Relaxed structures from a DFT study of a regular Ge-Ge bond near the interface of GeO2 on Ge(001)

They can include metastable forms and reference structures, such as a clean host or a free molecule. Learned potentials proposed many of the starting structures, and made any amorphous part.

A reaction's end (Ge124H8O64), relaxed in r2SCAN:
196
Lattice="11.3532 0 0 0 11.3532 0 0.4811 -0.3806 28.5721" pbc="T T T"
H 4.338 9.301 0.049
O 4.981 4.855 0.097
O 5.784 0.571 0.569
O 3.142 2.833 0.818
O 8.566 8.244 0.772
H 11.131 5.438 0.996
Ge 7.201 1.376 1.299
Ge 2.026 7.448 1.277
Ge 9.75 9.49 1.29
Ge 1.959 1.661 1.467
Ge 4.265 4.04 1.499
Ge 10.169 4.372 1.517
Ge 3.852 9.185 1.475
Ge 7.437 7.128 1.637
Ge 0.185 8.413 2.637
Ge 8.595 11.201 2.638
Ge 2.934 5.646 2.739
Ge 3.049 11.189 2.711
Ge 0.164 2.77 2.754
Ge 5.905 2.8 2.812
Ge 5.724 8.369 2.842
Ge 8.727 5.61 3.005
Ge 4.487 1.268 4.149
Ge 10.06 1.277 4.078
Ge 1.511 9.89 4.14
Ge 1.54 4.213 4.186
Ge 10.204 7.058 4.242
Ge 7.176 9.87 4.157
Ge 7.25 4.181 4.299
Ge 4.388 6.921 4.264
Ge 3.011 2.735 5.516
Ge 8.665 8.463 5.548
Ge 8.697 2.702 5.587
Ge 2.95 8.433 5.568
Ge 0.104 11.272 5.58
Ge 5.846 11.265 5.647
Ge 0.185 5.599 5.668
Ge 5.805 5.558 5.697
Ge 1.57 1.345 6.962
Ge 7.277 1.319 7.041
Ge 4.384 4.111 7.043
Ge 10.092 4.151 7.017
Ge 7.261 7.037 7.002
Ge 4.39 9.834 7.005
Ge 10.052 9.853 7.014
Ge 1.591 7.016 7.055
Ge 2.979 -0.078 8.397
Ge 0.172 2.745 8.425
Ge 5.835 2.723 8.439
Ge 8.662 5.593 8.402
Ge 5.824 8.429 8.431
Ge 11.489 8.436 8.419
Ge 8.657 -0.109 8.464
Ge 2.993 5.57 8.453
Ge 4.405 1.315 9.848
Ge 10.117 1.298 9.831
Ge 7.248 4.178 9.818
Ge 10.061 7.021 9.832
Ge 1.579 9.844 9.817
Ge 1.569 4.16 9.88
Ge 4.421 6.992 9.853
Ge 7.212 9.848 9.892
Ge 8.684 2.741 11.178
Ge 11.493 5.627 11.239
Ge 3.002 8.444 11.244
Ge 5.772 -0.095 11.314
Ge 11.533 -0.123 11.253
Ge 3.012 2.73 11.286
Ge 5.821 5.558 11.258
Ge 8.643 8.418 11.285
Ge 7.247 1.381 12.62
Ge 10.088 4.149 12.585
Ge 1.622 1.249 12.684
Ge 4.42 4.162 12.722
Ge 1.571 7.05 12.654
Ge 7.191 6.99 12.679
Ge 10.116 9.827 12.679
Ge 4.345 9.841 12.77
Ge 0.256 2.792 13.943
Ge 8.705 -0.018 13.982
Ge 8.602 5.487 13.982
Ge 5.838 2.712 14.137
Ge 2.982 5.644 14.067
Ge 5.79 8.418 14.141
Ge 11.506 8.393 14.146
Ge 2.9 -0.159 14.293
Ge 10.131 1.482 15.318
Ge 1.646 4.132 15.433
Ge 10.076 6.779 15.353
Ge 7.344 9.87 15.364
Ge 7.188 4.229 15.548
Ge 4.495 1.218 15.596
Ge 4.238 7.102 15.602
Ge 1.374 9.816 15.845
Ge 9.007 8.57 16.525
Ge 8.91 3.004 16.747
H 10.415 9.196 16.697
Ge 3.357 3.019 16.828
Ge 11.328 5.263 16.766
Ge 5.587 5.54 16.88
Ge 5.964 11.1 16.917
Ge 11.059 0.041 17.023
Ge 2.862 8.381 17.313
O 10.112 4.125 17.369
O 4.496 4.245 17.433
O 9.339 10.953 17.479
H 6.752 0.66 17.854
H 8.993 0.347 18.003
H 0.585 5.795 18.033
O 8.325 8.346 18.142
O 8.51 2.171 18.295
O 2.613 2.435 18.321
O 6.251 6.404 18.276
Ge 4.617 9.713 18.416
O 2.147 7.249 18.577
O 11.449 0.594 18.693
O 3.863 11.083 19.257
O 1.091 9.51 19.38
O 6.779 3.921 19.529
O 10.648 7.308 19.458
Ge 9.217 8.329 19.64
O 5.473 8.774 19.665
Ge 8.272 3.029 19.81
Ge 6.363 7.273 19.799
Ge 0.964 7.81 19.763
Ge 11.299 10.711 19.933
Ge 2.664 3.018 19.961
O 1.159 3.856 20.238
O 9.639 4.033 20.192
O 3.897 4.226 20.214
O 9.755 9.898 20.233
O 7.933 7.586 20.564
Ge 5.551 4.439 20.691
Ge 3.918 0.271 20.907
O 2.863 1.658 21.041
O 5.705 6.151 21.004
O 8.031 1.884 21.104
Ge 11.057 3.842 21.195
O 5.57 0.704 21.295
O 0.615 -0.023 21.386
O 1.265 7.502 21.459
O 3.459 10.28 21.908
Ge 6.566 1.904 22.07
O 5.883 3.517 22.143
O 10.874 2.483 22.24
O 11.006 5.232 22.216
O 5.648 8.446 22.555
Ge 11.39 0.905 22.728
Ge 0.432 6.666 22.775
Ge 4.393 9.533 23.173
O 9.995 0.097 23.338
O 10.411 7.51 23.518
O 6.98 1.523 23.705
O 3.401 2.843 23.671
O 7.673 6.424 23.673
Ge 6.088 7.19 23.727
O 1.327 0.928 23.895
O 4.643 6.159 23.933
O 1.683 6.283 23.938
H 3.902 3.592 24.017
O 3.2 8.656 24.1
O 5.004 10.853 24.147
Ge 6.547 0.118 24.638
Ge 9.209 6.734 24.565
Ge 3.181 6.971 24.555
O 7.897 10.357 24.649
Ge 2.103 2.275 24.684
O 0.922 3.553 24.835
Ge 9.493 -0.28 24.968
O 10.004 5.273 25.12
O 5.996 8.239 25.146
O 10.492 9.761 25.526
H 9.448 0.905 25.906
Ge 11.22 4.342 25.968
O 8.715 7.664 25.98
O 2.783 1.637 26.164
O 6.395 0.711 26.281
O 3.108 6.742 26.291
Ge 7.072 8.033 26.492
O 1.687 10.245 26.462
O 10.375 3.034 26.789
O 0.471 7.752 26.915
Ge 11.53 9.467 26.874
Ge 2.64 0.187 27.114
O 0.875 5.12 27.18
O 6.387 6.622 27.256
Ge 1.748 6.644 27.42
O 6.888 9.472 27.473
O 4.183 10.788 27.462
Ge 5.923 10.957 27.538
O 8.096 4.358 27.644
Ge 9.341 3.241 28.202
Ge 6.931 5.43 28.421
O 10.779 9.939 28.39
O 8.597 1.663 28.503
O 1.757 0.609 28.564

A reaction's end (Ge124H8O64), relaxed in HSE06:
196
Lattice="11.3532 0 0 0 11.3532 0 0.4811 -0.3806 28.5721" pbc="T T T"
O 4.994 4.849 0.143
H 4.319 9.297 0.073
O 5.8 0.53 0.597
O 8.578 8.234 0.815
O 3.155 2.822 0.858
H 11.156 5.417 1.026
Ge 7.203 1.347 1.33
Ge 2.022 7.423 1.295
Ge 9.762 9.471 1.33
Ge 1.965 1.646 1.465
Ge 4.272 4.025 1.53
Ge 10.182 4.354 1.539
Ge 3.849 9.163 1.505
Ge 7.449 7.111 1.66
Ge 0.188 8.385 2.667
Ge 3.041 11.171 2.726
Ge 8.6 11.181 2.668
Ge 0.171 2.742 2.769
Ge 5.906 2.775 2.837
Ge 2.934 5.629 2.761
Ge 5.729 8.347 2.864
Ge 8.735 5.588 3.028
Ge 10.065 1.254 4.1
Ge 4.482 1.247 4.168
Ge 1.543 4.19 4.204
Ge 7.179 9.85 4.18
Ge 1.513 9.866 4.159
Ge 7.254 4.157 4.318
Ge 4.39 6.901 4.284
Ge 10.21 7.036 4.272
Ge 3.015 2.716 5.537
Ge 8.702 2.68 5.606
Ge 2.954 8.414 5.585
Ge 8.671 8.447 5.571
Ge 0.104 11.243 5.598
Ge 5.807 5.534 5.714
Ge 0.193 5.574 5.691
Ge 5.846 11.246 5.665
Ge 1.564 1.323 6.968
Ge 10.095 4.128 7.035
Ge 7.268 7.015 7.009
Ge 4.394 9.812 7.02
Ge 10.058 9.834 7.048
Ge 7.278 1.3 7.061
Ge 4.389 4.09 7.068
Ge 1.6 6.995 7.077
Ge 2.971 -0.099 8.397
Ge 0.176 2.72 8.438
Ge 8.664 5.573 8.412
Ge 5.837 8.407 8.436
Ge 11.49 8.4 8.448
Ge 8.668 -0.113 8.493
Ge 5.84 2.702 8.465
Ge 3.003 5.552 8.48
Ge 4.385 1.29 9.85
Ge 7.256 4.168 9.836
Ge 1.582 9.825 9.826
Ge 10.117 1.309 9.872
Ge 1.572 4.128 9.89
Ge 4.447 6.977 9.87
Ge 10.069 6.969 9.863
Ge 7.232 9.817 9.894
Ge 8.698 2.778 11.235
Ge 3.018 8.426 11.242
Ge 5.769 -0.127 11.278
Ge 11.536 -0.137 11.261
Ge 3.008 2.712 11.305
Ge 5.84 5.541 11.287
Ge 11.49 5.554 11.277
Ge 8.655 8.383 11.298
Ge 7.197 1.386 12.562
Ge 1.596 6.995 12.62
Ge 1.603 1.246 12.701
Ge 10.095 4.145 12.732
Ge 4.416 4.151 12.735
Ge 7.226 6.956 12.717
Ge 10.124 9.802 12.675
Ge 4.375 9.821 12.756
Ge 8.621 -0.039 13.879
Ge 5.845 2.71 14.128
Ge 11.558 2.675 14.078
Ge 2.968 5.606 14.091
Ge 8.667 5.578 14.143
Ge 5.776 8.355 14.135
Ge 11.589 8.37 14.095
Ge 2.961 -0.135 14.238
Ge 7.312 9.847 15.293
Ge 10.052 1.241 15.375
Ge 1.618 4.11 15.481
Ge 10.185 6.943 15.513
Ge 4.485 1.245 15.596
Ge 7.252 4.147 15.562
Ge 4.275 7.033 15.627
Ge 1.554 9.75 15.7
Ge 9.188 8.922 16.518
Ge 10.898 10.749 16.697
Ge 6.01 -0.208 16.847
Ge 8.937 2.869 16.803
Ge 3.334 3.02 16.885
Ge 11.337 5.255 16.871
Ge 5.642 5.452 16.873
O 10.088 4.087 17.31
Ge 2.966 8.429 17.284
O 4.497 4.229 17.476
H 6.884 0.768 17.622
O 8.469 8.729 18.122
H 0.58 5.639 18.203
O 6.428 6.357 18.187
O 10.831 0.097 18.344
O 8.475 2.156 18.373
O 2.565 2.443 18.374
Ge 4.734 9.758 18.403
O 2.105 7.399 18.526
O 4.025 -0.251 19.31
O 10.693 7.471 19.336
H 7.914 -0.069 19.501
O 6.709 3.873 19.58
O 5.348 8.6 19.591
O 1.189 9.677 19.628
Ge 6.368 7.203 19.719
Ge 9.214 8.4 19.652
O 7.246 10.632 19.72
Ge 8.23 3.042 19.85
Ge 0.982 7.947 19.764
Ge 11.181 10.735 19.886
Ge 2.62 2.978 20.026
O 9.606 4.026 20.222
O 3.834 4.203 20.27
O 1.099 3.729 20.387
O 7.954 7.496 20.426
O 9.838 9.796 20.508
H 6.804 11.011 20.49
Ge 5.487 4.428 20.718
O 5.678 6.137 20.938
Ge 3.974 0.252 20.96
O 11.638 0.64 20.963
O 2.926 1.625 21.078
O 7.994 1.932 21.18
Ge 10.975 3.873 21.291
O 1.255 7.543 21.442
O 5.596 0.703 21.468
O 3.5 10.275 21.962
O 10.954 5.365 22.14
Ge 6.557 1.978 22.179
O 5.845 3.564 22.195
O 10.719 2.672 22.515
Ge 11.326 1.049 22.627
O 5.675 8.445 22.596
Ge 0.447 6.723 22.768
O 10.166 -0.065 23.238
Ge 4.433 9.529 23.228
O 10.457 7.533 23.593
O 1.36 1.004 23.68
O 3.423 2.906 23.679
O 7.708 6.438 23.685
O 6.969 1.602 23.808
Ge 6.123 7.192 23.759
O 1.729 6.29 23.873
O 4.679 6.168 23.962
H 3.92 3.623 24.083
O 3.252 8.649 24.156
O 5.064 10.841 24.19
Ge 2.115 2.265 24.622
Ge 9.241 6.722 24.587
Ge 3.199 6.955 24.561
O 7.954 10.426 24.585
Ge 6.586 0.146 24.681
Ge 9.57 -0.267 24.872
O 0.954 3.531 24.894
O 10.024 5.249 25.115
O 6.052 8.233 25.172
O 10.445 9.788 25.617
H 9.575 1.018 25.676
Ge 11.217 4.314 25.987
O 8.732 7.623 26.008
O 2.795 1.552 26.059
O 6.449 0.67 26.337
O 3.083 6.689 26.285
Ge 7.1 8 26.529
O 1.675 10.248 26.465
O 10.364 3.019 26.807
O 0.496 7.762 26.93
Ge 11.535 9.468 26.909
Ge 2.659 0.171 27.095
O 0.837 5.124 27.2
O 6.409 6.593 27.277
Ge 1.74 6.626 27.43
O 6.894 9.437 27.497
O 4.199 10.78 27.457
Ge 5.936 10.919 27.573
O 8.096 4.322 27.693
Ge 9.348 3.212 28.23
Ge 6.941 5.407 28.448
O 1.793 0.644 28.531
O 10.841 9.912 28.452
O 8.617 1.641 28.558

A reaction's end (Ge124H8O64), relaxed in HSE06:
196
Lattice="11.3532 0 0 0 11.3532 0 0.4811 -0.3806 28.5721" pbc="T T T"
O 1.298 1 0.006
O 4.98 4.868 0.144
H 4.306 9.32 0.074
O 5.8 0.552 0.572
O 8.569 8.253 0.816
O 3.138 2.836 0.866
H 11.144 5.44 1.028
Ge 7.195 1.361 1.322
Ge 2.019 7.438 1.303
Ge 9.754 9.49 1.33
Ge 1.955 1.661 1.491
Ge 4.26 4.04 1.53
Ge 10.172 4.375 1.537
Ge 3.84 9.183 1.507
Ge 7.438 7.129 1.654
Ge 0.18 8.403 2.666
Ge 3.035 11.186 2.738
Ge 8.589 11.197 2.668
Ge 0.157 2.766 2.773
Ge 5.897 2.788 2.832
Ge 2.927 5.644 2.765
Ge 5.719 8.364 2.861
Ge 8.721 5.606 3.023
Ge 10.054 1.275 4.099
Ge 4.477 1.262 4.17
Ge 1.531 4.208 4.205
Ge 1.501 9.883 4.163
Ge 7.167 9.865 4.177
Ge 7.243 4.174 4.314
Ge 4.382 6.919 4.284
Ge 10.196 7.051 4.264
Ge 3.003 2.731 5.532
Ge 8.691 2.699 5.603
Ge 2.944 8.43 5.585
Ge 8.656 8.457 5.564
Ge 0.095 11.267 5.598
Ge 0.177 5.593 5.687
Ge 5.798 5.551 5.711
Ge 5.837 11.26 5.666
Ge 1.561 1.342 6.974
Ge 10.084 4.146 7.033
Ge 7.253 7.031 7.014
Ge 4.382 9.829 7.021
Ge 10.041 9.849 7.028
Ge 7.27 1.316 7.054
Ge 4.376 4.107 7.056
Ge 1.584 7.012 7.069
Ge 2.969 -0.08 8.407
Ge 0.165 2.74 8.436
Ge 5.828 2.719 8.449
Ge 8.654 5.59 8.414
Ge 5.817 8.423 8.441
Ge 11.479 8.432 8.429
Ge 8.647 -0.114 8.476
Ge 2.984 5.565 8.464
Ge 10.109 1.293 9.839
Ge 7.238 4.176 9.826
Ge 10.053 7.017 9.841
Ge 1.569 9.841 9.823
Ge 4.396 1.312 9.854
Ge 1.561 4.155 9.888
Ge 4.412 6.988 9.861
Ge 7.203 9.842 9.9
Ge 8.675 2.738 11.183
Ge 11.486 5.623 11.245
Ge 2.992 8.44 11.247
Ge 5.761 -0.101 11.316
Ge 11.524 -0.126 11.258
Ge 3.005 2.727 11.293
Ge 5.81 5.554 11.264
Ge 8.635 8.413 11.292
Ge 7.233 1.378 12.616
Ge 10.082 4.145 12.588
Ge 1.615 1.245 12.686
Ge 4.409 4.16 12.729
Ge 1.565 7.044 12.658
Ge 7.181 6.984 12.682
Ge 10.108 9.823 12.682
Ge 4.332 9.839 12.769
Ge 0.253 2.792 13.945
Ge 8.691 -0.018 13.972
Ge 8.594 5.481 13.98
Ge 5.826 2.705 14.134
Ge 2.974 5.643 14.077
Ge 5.774 8.412 14.134
Ge 11.5 8.387 14.145
Ge 2.893 -0.159 14.291
Ge 10.119 1.479 15.303
Ge 10.067 6.777 15.348
Ge 7.322 9.872 15.346
Ge 1.637 4.13 15.444
Ge 7.182 4.215 15.538
Ge 4.479 1.223 15.597
Ge 4.236 7.102 15.609
Ge 1.374 9.811 15.829
Ge 8.993 8.581 16.497
H 10.405 9.22 16.606
Ge 8.904 2.997 16.744
Ge 3.35 3.023 16.842
Ge 11.312 5.265 16.769
Ge 5.596 5.533 16.872
Ge 5.954 11.104 16.905
Ge 11.047 0.021 16.983
Ge 2.861 8.393 17.309
O 10.086 4.137 17.352
O 4.502 4.244 17.413
O 9.336 10.942 17.452
H 6.757 0.661 17.832
H 8.99 0.332 17.975
H 0.57 5.802 18.035
O 8.353 8.361 18.124
O 8.508 2.164 18.287
O 2.623 2.449 18.341
O 6.308 6.377 18.253
Ge 4.624 9.712 18.411
O 11.454 0.573 18.635
O 2.13 7.276 18.566
O 3.909 11.071 19.285
O 10.663 7.35 19.447
O 1.118 9.535 19.423
O 6.809 3.908 19.544
Ge 9.23 8.357 19.623
O 5.486 8.738 19.617
Ge 8.293 3.01 19.807
Ge 6.392 7.256 19.767
Ge 0.971 7.836 19.769
Ge 11.312 10.74 19.914
Ge 2.694 3.006 19.985
O 9.678 3.979 20.187
O 3.927 4.213 20.209
O 9.776 9.921 20.209
O 1.183 3.801 20.312
O 7.949 7.603 20.534
Ge 5.575 4.431 20.689
Ge 3.968 0.257 20.929
O 5.736 6.141 20.971
O 2.947 1.659 21.057
O 8.047 1.877 21.105
Ge 11.064 3.827 21.231
O 0.605 0.107 21.323
O 5.612 0.682 21.33
O 1.25 7.514 21.461
O 3.494 10.28 21.936
Ge 6.595 1.9 22.08
O 5.906 3.506 22.131
O 11.011 5.253 22.19
O 10.848 2.516 22.33
O 5.647 8.425 22.576
Ge 11.406 0.93 22.736
Ge 0.433 6.673 22.776
Ge 4.414 9.524 23.2
O 10.08 0.021 23.344
O 10.414 7.491 23.54
O 6.993 1.533 23.718
O 3.419 2.895 23.72
O 7.674 6.411 23.682
Ge 6.091 7.172 23.739
O 1.36 0.969 23.876
O 1.696 6.295 23.918
O 4.645 6.154 23.953
H 3.914 3.638 24.078
O 3.23 8.648 24.132
O 5.044 10.836 24.161
Ge 9.206 6.714 24.572
Ge 3.183 6.962 24.566
O 7.922 10.384 24.649
Ge 6.569 0.131 24.651
Ge 2.122 2.296 24.704
O 0.938 3.558 24.892
Ge 9.521 -0.28 24.966
O 10.004 5.261 25.132
O 6.012 8.216 25.151
O 10.456 9.764 25.615
H 9.491 0.95 25.848
Ge 11.21 4.338 25.995
O 8.703 7.635 25.982
O 2.793 1.64 26.173
O 6.409 0.696 26.297
O 3.087 6.712 26.294
Ge 7.071 8.015 26.502
O 1.664 10.292 26.47
O 10.363 3.039 26.815
Ge 11.54 9.486 26.922
O 0.508 7.784 26.966
Ge 2.65 0.201 27.128
O 0.837 5.143 27.206
O 6.395 6.612 27.274
Ge 1.748 6.638 27.443
O 6.867 9.454 27.468
O 4.187 10.795 27.462
Ge 5.925 10.946 27.547
O 8.081 4.336 27.692
Ge 9.339 3.233 28.231
Ge 6.927 5.427 28.442
O 10.822 9.939 28.453
O 8.615 1.659 28.557
